Relaxed structures: I-42m Cu2ZnGeS4(001) on P-43m Cu3NbS4(100)

2 cells of Cu2ZnGeS4(001) on 2 of Cu3NbS4(100), with [1-10] along [011]; the film is strained by +3.5% and +3.5% in the plane and −4.6% along its normal. The learned potential PET-MAD placed the film on the substrate, for up to three pairs of terminations. DFT then relaxed up to 6 Å on each side of the interface, with the rest of the substrate held and the rest of the film rigid, and the same atoms of each slab alone.

The interface (44 Cu, 10 Ge, 8 Nb, 72 S and 10 Zn atoms), relaxed in r2SCAN+rVV10:
144
Lattice="5.4478 5.4478 0 -5.4478 5.4478 0 0 0 60.48" pbc="T T F"
Cu 2.723 2.729 7.457
S 1.376 1.378 8.617
S -1.334 4.114 8.62
S 1.337 6.786 8.618
S -1.372 9.522 8.616
Nb -2.721 2.725 9.801
Cu 0 2.785 9.949
Cu -2.665 5.447 9.947
Cu 2.659 5.452 9.949
Nb 2.727 2.726 9.985
Cu 0.005 8.108 9.951
S 4.041 6.854 11.201
S 1.407 9.488 11.202
S 1.392 4.055 11.305
S -1.394 6.839 11.307
Cu -2.723 2.725 12.598
Cu 2.723 2.725 12.671
S 1.389 1.389 14.023
S -1.389 4.059 14.023
S 4.058 4.059 14.023
S 1.389 6.837 14.023
Nb -2.724 2.724 15.358
Cu 0 2.724 15.358
Nb 2.724 2.724 15.358
Cu -2.724 5.448 15.358
Cu 2.724 5.448 15.358
Cu 0 8.172 15.358
S -1.389 1.389 16.692
S -4.059 4.059 16.692
S 1.389 4.059 16.692
S -1.389 6.837 16.692
Cu -2.724 2.724 18.082
Cu 2.724 2.724 18.082
S 1.389 1.389 19.471
S -1.389 4.059 19.471
S 4.058 4.059 19.471
S 1.389 6.837 19.471
Nb -2.724 2.724 20.805
Cu 0 2.724 20.805
Nb 2.724 2.724 20.805
Cu -2.724 5.448 20.805
Cu 2.724 5.448 20.805
Cu 0 8.172 20.805
S -1.389 1.389 22.14
S -4.059 4.059 22.14
S 1.389 4.059 22.14
S -1.389 6.837 22.14
Cu -2.722 2.727 23.498
Cu 2.726 2.726 23.561
S -1.398 4.06 24.84
S 1.402 6.844 24.842
S 4.034 4.046 24.926
S -4.028 6.857 24.927
Cu 0.004 2.763 26.142
Cu 0.003 8.143 26.144
Nb -2.721 2.728 26.198
Cu -2.683 5.451 26.17
Cu 2.689 5.452 26.168
Nb 2.727 2.728 26.346
S -1.354 1.382 27.507
S 1.29 4.141 27.465
S -1.284 6.763 27.466
S 1.361 9.522 27.507
Cu 0.005 5.453 28.833
Cu -2.72 2.73 28.917
Cu -0.004 0.016 28.962
S 3.972 4.089 29.942
S -3.965 6.822 29.941
S -1.374 4.133 30.055
S 1.381 6.775 30.055
Zn 0.073 2.677 31.302
Ge 2.763 5.426 31.279
Ge -2.757 5.483 31.278
Zn -0.066 8.233 31.301
S -4.036 4.141 32.586
S 1.43 4.149 32.596
S -1.424 6.76 32.595
S 4.041 6.769 32.586
Cu 0.002 0.006 33.813
Cu -2.722 2.73 33.818
Cu 2.726 2.729 33.828
Cu 0.002 5.454 33.814
S 1.313 1.415 35.052
S -1.309 4.044 35.052
S 1.313 6.863 35.052
S -1.309 9.492 35.052
Ge 0.006 2.733 36.348
Zn -2.718 5.457 36.346
Zn 2.73 5.457 36.346
Ge 0.006 8.181 36.348
S -1.31 1.423 37.646
S 1.32 4.046 37.644
S -1.31 6.871 37.646
S 1.32 9.493 37.644
Cu 0.002 0.005 38.87
Cu -2.722 2.731 38.871
Cu 2.726 2.731 38.871
Cu 0.002 5.453 38.87
S -1.411 4.139 40.1
S 4.037 4.139 40.1
S -4.033 6.768 40.1
S 1.415 6.768 40.1
Zn 0.006 2.733 41.394
Ge -2.718 5.457 41.396
Ge 2.73 5.457 41.396
Zn 0.006 8.181 41.394
S -4.034 4.147 42.694
S 1.414 4.147 42.694
S -1.404 6.77 42.692
S 4.044 6.77 42.692
Cu 0.002 0.007 43.919
Cu -2.722 2.729 43.918
Cu 2.726 2.729 43.918
Cu 0.002 5.455 43.919
S 1.313 1.415 45.148
S -1.309 4.044 45.148
S 1.313 6.863 45.148
S -1.309 9.492 45.148
Ge 0.006 2.733 46.444
Zn -2.718 5.457 46.442
Zn 2.73 5.457 46.442
Ge 0.006 8.181 46.444
S -1.31 1.423 47.742
S 1.32 4.046 47.74
S -1.31 6.871 47.742
S 1.32 9.493 47.74
Cu 0.002 0.005 48.96
Cu -2.725 2.728 48.983
Cu 2.723 2.728 48.983
Cu 0.002 5.452 48.96
S -1.401 4.146 50.195
S 4.046 4.146 50.195
S -4.046 6.763 50.194
S 1.402 6.763 50.194
Zn 0.004 2.733 51.545
Ge -2.72 5.457 51.508
Ge 2.728 5.457 51.508
Zn 0.004 8.181 51.545
S -3.894 4.044 52.838
S 1.554 4.044 52.838
S -1.55 6.872 52.838
S 3.898 6.872 52.838
Cu 0.011 0.021 53.047
Cu 0.011 5.468 53.047

The strained slab of I-42m Cu2ZnGeS4(001) alone (20 Cu, 10 Ge, 40 S and 10 Zn atoms), relaxed in r2SCAN+rVV10:
80
Lattice="5.4478 5.4478 0 -5.4478 5.4478 0 0 0 38.4" pbc="T T F"
Cu 0 0.013 7.514
Cu 0 5.46 7.514
S -1.548 4.042 7.739
S 3.9 4.042 7.739
S -3.897 6.876 7.739
S 1.551 6.876 7.739
Zn 0.001 2.735 9.051
Ge -2.723 5.458 9.077
Ge 2.725 5.458 9.077
Zn 0.001 8.182 9.051
S -4.039 4.148 10.396
S 1.409 4.148 10.396
S -1.407 6.768 10.396
S 4.041 6.768 10.396
Cu 0 0.009 11.621
Cu -2.724 2.732 11.622
Cu 2.724 2.732 11.622
Cu -0.001 5.457 11.621
S 1.31 1.419 12.855
S -1.312 4.048 12.855
S 1.31 6.867 12.855
S -1.312 9.496 12.855
Zn -2.721 5.461 14.149
Zn 2.726 5.461 14.149
Ge 0.003 2.737 14.151
Ge 0.003 8.185 14.151
S -1.313 1.427 15.449
S 1.317 4.05 15.447
S -1.313 6.875 15.449
S 1.317 9.498 15.447
Cu -0.001 0.009 16.673
Cu -2.725 2.735 16.674
Cu 2.723 2.735 16.674
Cu -0.001 5.457 16.673
S -1.414 4.143 17.903
S 4.034 4.143 17.903
S -4.036 6.772 17.903
S 1.411 6.772 17.903
Zn 0.002 2.737 19.197
Ge -2.721 5.461 19.199
Ge 2.727 5.461 19.199
Zn 0.002 8.185 19.197
S -4.037 4.151 20.497
S 1.411 4.151 20.497
S -1.407 6.774 20.495
S 4.04 6.774 20.495
Cu -0.001 0.011 21.721
Cu -2.725 2.733 21.721
Cu 2.723 2.733 21.721
Cu -0.001 5.459 21.721
S 1.31 1.419 22.951
S -1.312 4.048 22.951
S 1.31 6.867 22.951
S -1.312 9.496 22.951
Ge 0.003 2.737 24.247
Zn -2.721 5.461 24.245
Zn 2.726 5.461 24.245
Ge 0.003 8.185 24.247
S -1.313 1.427 25.545
S 1.317 4.05 25.543
S -1.313 6.875 25.545
S 1.317 9.498 25.543
Cu -0.001 0.009 26.763
Cu -2.728 2.732 26.786
Cu 2.72 2.732 26.786
Cu -0.002 5.457 26.763
S -1.405 4.151 27.998
S 4.043 4.151 27.998
S -4.049 6.767 27.997
S 1.399 6.767 27.997
Zn 0.001 2.737 29.348
Ge -2.723 5.461 29.311
Ge 2.725 5.461 29.311
Zn 0.001 8.185 29.348
S -3.897 4.048 30.641
S 1.551 4.048 30.641
S -1.553 6.876 30.641
S 3.895 6.876 30.641
Cu 0.008 0.025 30.85
Cu 0.008 5.473 30.85
